Relaxed crystal structures

Sn4SCl6 (Imm2), relaxed in HSEsol:
{"group": "Imm2", "cell": {"a": 4.017, "b": 15.127, "c": 9.512}, "sites": [["Sn", "2a", 0, 0, 0], ["Sn", "2b", 0, 0.5, 0.0615], ["Sn", "4d", 0, 0.2566, 0.8279], ["S", "2a", 0, 0, 0.7322], ["Cl", "4d", 0, 0.1238, 0.3102], ["Cl", "4d", 0, 0.3123, 0.0906], ["Cl", "4d", 0, 0.3676, 0.4741]]}

BiCuSCl2 (Cmcm), relaxed in HSEsol:
{"group": "Cmcm", "cell": {"a": 3.978, "b": 12.659, "c": 8.419}, "sites": [["Cu", "4a", 0, 0, 0], ["Bi", "4c", 0, 0.2951, 0.25], ["S", "4c", 0, 0.9342, 0.25], ["Cl", "8f", 0, 0.6487, 0.0624]]}

MoSCl (F-43m), relaxed in HSEsol:
{"group": "F-43m", "cell": {"a": 9.6}, "sites": [["Mo", "16e", 0.6011, 0.6011, 0.6011], ["S", "16e", 0.3654, 0.3654, 0.3654], ["Cl", "16e", 0.868, 0.868, 0.868]]}

MgTiS2Cl2 (P-3m1), relaxed in HSEsol:
{"group": "P-3m1", "cell": {"a": 3.466, "c": 12.444}, "sites": [["Ti", "1a", 0, 0, 0], ["Mg", "1b", 0, 0, 0.5], ["S", "2d", "1/3", "2/3", 0.1091], ["Cl", "2d", "1/3", "2/3", 0.6135]]}

ZnTiS2Cl2 (P-3m1), relaxed in HSEsol:
{"group": "P-3m1", "cell": {"a": 3.437, "c": 12.348}, "sites": [["Ti", "1a", 0, 0, 0], ["Zn", "1b", 0, 0, 0.5], ["S", "2d", "1/3", "2/3", 0.1109], ["Cl", "2d", "1/3", "2/3", 0.6122]]}

Ti3Se2S2Cl4 (P2/m), relaxed in HSEsol:
{"group": "P2/m", "cell": {"a": 12.368, "b": 3.433, "c": 6.003, "beta": 88.88}, "sites": [["Ti", "1a", 0, 0, 0], ["Ti", "2n", 0.2488, 0.5, -0.0402], ["Se", "2n", 0.0852, 0.5, 0.244], ["S", "2m", 0.8398, 0, 0.2385], ["Cl", "2m", 0.32, 0, 0.2014], ["Cl", "2n", 0.6076, 0.5, 0.2573]]}

Ti3Se2S2Cl4 (P2), relaxed in HSEsol:
{"group": "P2", "cell": {"a": 12.381, "b": 3.417, "c": 6.033, "beta": 88.77}, "sites": [["Ti", "1a", 0, 0, 0], ["Ti", "2e", 0.2494, 0.4603, -0.0402], ["Se", "2e", 0.0856, 0.4622, 0.2451], ["S", "2e", 0.8396, 0.9698, 0.2371], ["Cl", "2e", 0.3203, 0.9688, 0.201], ["Cl", "2e", 0.6071, 0.4656, 0.2564]]}

Ti3Te2S2Cl4 (P2/m), relaxed in HSEsol:
{"group": "P2/m", "cell": {"a": 6.457, "b": 3.408, "c": 12.483, "beta": 90.69}, "sites": [["Ti", "1a", 0, 0, 0], ["Ti", "2n", 0.0654, 0.5, 0.2571], ["Te", "2n", 0.2641, 0.5, 0.9036], ["S", "2m", 0.2259, 0, 0.1573], ["Cl", "2m", 0.1486, 0, 0.6621], ["Cl", "2n", 0.2925, 0.5, 0.3875]]}

Ti3Se3SCl4 (P1), relaxed in HSEsol:
{"group": "P1", "cell": {"a": 12.454, "b": 3.443, "c": 6.077, "alpha": 90.05, "beta": 88.39, "gamma": 89.93}, "sites": [["Ti", "1a", 0, 0, 0], ["Ti", "1a", 0.2465, 0.4607, 0.955], ["Ti", "1a", 0.7443, 0.4535, 0.0392], ["Se", "1a", 0.0852, 0.4643, 0.2409], ["Se", "1a", 0.9119, 0.4637, 0.7645], ["Se", "1a", 0.8366, 0.9717, 0.2633], ["S", "1a", 0.1581, 0.9702, 0.7615], ["Cl", "1a", 0.3178, 0.9691, 0.1912], ["Cl", "1a", 0.6785, 0.9695, 0.7992], ["Cl", "1a", 0.5988, 0.4666, 0.2478], ["Cl", "1a", 0.3889, 0.4655, 0.7371]]}

AgBiSCl2 (Cmcm), relaxed in HSEsol:
{"group": "Cmcm", "cell": {"a": 3.978, "b": 13.746, "c": 8.598}, "sites": [["Ag", "4a", 0, 0, 0], ["Bi", "4c", 0, 0.2896, 0.25], ["S", "4c", 0, 0.917, 0.25], ["Cl", "8f", 0, 0.6587, 0.062]]}

Zr3Te2S2Cl4 (P2), relaxed in HSEsol:
{"group": "P2", "cell": {"a": 12.934, "b": 3.694, "c": 6.571, "beta": 90.45}, "sites": [["Zr", "1a", 0, 0, 0], ["Zr", "2e", 0.2592, 0.4752, -0.05], ["Te", "2e", 0.0971, 0.4668, 0.2725], ["S", "2e", 0.8383, 0.9777, 0.2258], ["Cl", "2e", 0.3401, 0.9759, 0.1692], ["Cl", "2e", 0.6035, 0.4714, 0.276]]}

Hf3Te2S2Cl4 (P2), relaxed in HSEsol:
{"group": "P2", "cell": {"a": 12.835, "b": 3.69, "c": 6.607, "beta": 90.36}, "sites": [["Hf", "1a", 0, 0, 0], ["Hf", "2e", 0.2583, 0.4768, -0.0537], ["Te", "2e", 0.0978, 0.4696, 0.2667], ["S", "2e", 0.8395, 0.9793, 0.2268], ["Cl", "2e", 0.3416, 0.9778, 0.1584], ["Cl", "2e", 0.6056, 0.4747, 0.2811]]}

BiSCl (Pnma), relaxed in HSEsol:
{"group": "Pnma", "cell": {"a": 7.659, "b": 3.948, "c": 10.254}, "sites": [["Bi", "4c", 0.1329, 0.25, 0.132], ["S", "4c", 0.8171, 0.25, 0.0422], ["Cl", "4c", 0.5306, 0.25, 0.7957]]}

Zr3Te2S2Cl4 (P2), relaxed in HSEsol:
{"group": "P2", "cell": {"a": 12.863, "b": 3.696, "c": 9.268, "beta": 135}, "sites": [["Zr", "1a", 0, 0, 0], ["Zr", "2e", 0.2343, 0.4743, -0.0505], ["Te", "2e", 0.236, 0.4656, 0.2732], ["S", "2e", 0.952, 0.9768, 0.2267], ["Cl", "2e", 0.4275, 0.9749, 0.1695], ["Cl", "2e", 0.7376, 0.4705, 0.2727]]}

Zr3Te2S2Cl4 (P2/m), relaxed in HSEsol:
{"group": "P2/m", "cell": {"a": 6.625, "b": 3.767, "c": 12.787, "beta": 90.76}, "sites": [["Zr", "1a", 0, 0, 0], ["Zr", "2n", 0.0672, 0.5, 0.7417], ["Te", "2m", 0.3219, 0, 0.8492], ["S", "2n", 0.1752, 0.5, 0.1009], ["Cl", "2m", 0.1543, 0, 0.3271], ["Cl", "2n", 0.2606, 0.5, 0.5907]]}
